Relaxed crystal structures

K2GeF6 (Fm-3m), relaxed in r2SCAN:
{"group": "Fm-3m", "cell": {"a": 8.163}, "sites": [["Ge", "4a", 0, 0, 0], ["K", "8c", 0.25, 0.25, 0.25], ["F", "24e", 0.2208, 0, 0]]}

CaGeF6 (Fm-3m), relaxed in r2SCAN:
{"group": "Fm-3m", "cell": {"a": 8.081}, "sites": [["Ge", "4a", 0, 0, 0], ["Ca", "4b", 0.5, 0.5, 0.5], ["F", "24e", 0.2224, 0, 0]]}

MgGeF6 (Fm-3m), relaxed in r2SCAN:
{"group": "Fm-3m", "cell": {"a": 7.533}, "sites": [["Ge", "4a", 0, 0, 0], ["Mg", "4b", 0.5, 0.5, 0.5], ["F", "24e", 0.238, 0, 0]]}
